Relaxed crystal structures

Bi2Ni2O7 (R-3m), relaxed in r2SCAN+U:
{"group": "R-3m", "cell": {"a": 7.049, "c": 17.79}, "sites": [["Bi", "3a", 0, 0, 0], ["Bi", "9d", 0.5, 0, 0.5], ["Ni", "3b", 0, 0, 0.5], ["Ni", "9e", 0.5, 0, 0], ["O", "6c", 0, 0, 0.1168], ["O", "18h", 0.1417, 0.8583, 0.6879], ["O", "18h", 0.1448, 0.8552, 0.4429]]}

Sr4Ni3O9 (P321), no spin, relaxed in r2SCAN+U:
{"group": "P321", "cell": {"a": 9.434, "c": 7.761}, "sites": [["Sr", "6g", 0.0236, 0.6924, 0.2463], ["Sr", "3f", 0.3314, 0, 0.5], ["Sr", "3e", 0.3596, 0, 0], ["Ni", "2d", "1/3", "2/3", 0.0969], ["Ni", "2d", "1/3", "2/3", 0.4196], ["Ni", "2c", 0, 0, 0.34], ["Ni", "2d", "1/3", "2/3", 0.7472], ["Ni", "1a", 0, 0, 0], ["O", "6g", 0.8174, 0.4992, 0.0424], ["O", "6g", 0.164, 0.011, 0.1987], ["O", "6g", 0.1728, 0.5191, 0.2586], ["O", "6g", 0.6723, 0.1822, 0.4351], ["O", "3f", 0.8487, 0, 0.5]]}

Sr6Ni5O15 (R32), relaxed in r2SCAN+U:
{"group": "R32", "cell": {"a": 9.435, "c": 12.535}, "sites": [["Sr", "9d", 0.3352, 0, 0], ["Sr", "9e", 0.6466, 0, 0.5], ["Ni", "3b", 0, 0, 0.5], ["Ni", "6c", 0, 0, 0.0954], ["Ni", "6c", 0, 0, 0.2909], ["O", "9d", 0.8493, 0, 0], ["O", "18f", 0.1593, 0.0101, 0.8128], ["O", "18f", 0.8357, 0.9807, 0.6232]]}

Ba4Ni3O9 (P321), relaxed in r2SCAN+U:
{"group": "P321", "cell": {"a": 9.975, "c": 7.912}, "sites": [["Ba", "6g", 0.0218, 0.6886, 0.2499], ["Ba", "3f", 0.332, 0, 0.5], ["Ba", "3e", 0.3567, 0, 0], ["Ni", "2d", "1/3", "2/3", 0.0938], ["Ni", "2d", "1/3", "2/3", 0.4137], ["Ni", "2c", 0, 0, 0.3409], ["Ni", "2d", "1/3", "2/3", 0.743], ["Ni", "1a", 0, 0, 0], ["O", "6g", 0.8097, 0.4891, 0.0456], ["O", "6g", 0.1558, 0.0118, 0.1992], ["O", "6g", 0.1839, 0.526, 0.2552], ["O", "6g", 0.6688, 0.1866, 0.4438], ["O", "3f", 0.8572, 0, 0.5]]}

Ba12Ni11O33 (R32), relaxed in r2SCAN+U:
{"group": "R32", "cell": {"a": 9.873, "c": 27.245}, "sites": [["Ba", "9d", 0.3333, 0, 0], ["Ba", "9e", 0.3476, 0, 0.5], ["Ba", "18f", 0.6624, -0.005, 0.0836], ["Ni", "3b", 0, 0, 0.5], ["Ni", "6c", 0, 0, 0.0434], ["Ni", "6c", 0, 0, 0.1307], ["Ni", "6c", 0, 0, 0.2189], ["Ni", "6c", 0, 0, 0.3079], ["Ni", "6c", 0, 0, 0.3999], ["O", "9d", 0.8536, 0, 0], ["O", "18f", 0.1463, 0.0024, 0.0869], ["O", "18f", 0.851, -0.0051, 0.1742], ["O", "18f", 0.1462, 0.0029, 0.2621], ["O", "18f", 0.8532, -0.0048, 0.3509], ["O", "18f", 0.1537, 0.0118, 0.441]]}

Sr6Ni5O15 (R-3), relaxed in r2SCAN+U:
{"group": "R-3", "cell": {"a": 9.449, "c": 25.059}, "sites": [["Sr", "18f", 0.3583, 0.0051, 0.2073], ["Sr", "18f", 0.3324, 0.0052, 0.0433], ["Ni", "3a", 0, 0, 0], ["Ni", "6c", 0, 0, 0.0973], ["Ni", "6c", 0, 0, 0.2036], ["Ni", "6c", 0, 0, 0.3071], ["Ni", "6c", 0, 0, 0.4046], ["Ni", "3b", 0, 0, 0.5], ["O", "18f", 0.846, -0.0044, 0.047], ["O", "18f", 0.167, 0.0149, 0.1403], ["O", "18f", 0.1362, -0.0323, 0.2631], ["O", "18f", 0.8613, 0.0212, 0.3589], ["O", "18f", 0.1454, -0.0147, 0.4535]]}

Sr6Ni5O15 (P321), relaxed in r2SCAN+U:
{"group": "P321", "cell": {"a": 9.414, "c": 12.548}, "sites": [["Sr", "3e", 0.3596, 0, 0], ["Sr", "6g", 0.0229, 0.6922, 0.1567], ["Sr", "6g", 0.3361, 0.0074, 0.3218], ["Sr", "3f", 0.6662, 0, 0.5], ["Ni", "1a", 0, 0, 0], ["Ni", "2c", 0, 0, 0.2111], ["Ni", "2c", 0, 0, 0.4049], ["Ni", "2d", "1/3", "2/3", 0.0575], ["Ni", "2d", "1/3", "2/3", 0.2521], ["Ni", "2d", "1/3", "2/3", 0.4429], ["Ni", "2d", "1/3", "2/3", 0.6377], ["Ni", "2d", "1/3", "2/3", 0.8428], ["O", "6g", 0.166, 0.0161, 0.1238], ["O", "6g", 0.8457, -0.0054, 0.3117], ["O", "3f", 0.153, 0, 0.5], ["O", "6g", 0.8157, 0.5009, 0.0271], ["O", "6g", 0.1734, 0.5192, 0.1588], ["O", "6g", 0.1843, 0.672, 0.3463], ["O", "6g", 0.4861, 0.6692, 0.5359], ["O", "6g", 0.6524, 0.1714, 0.2734]]}
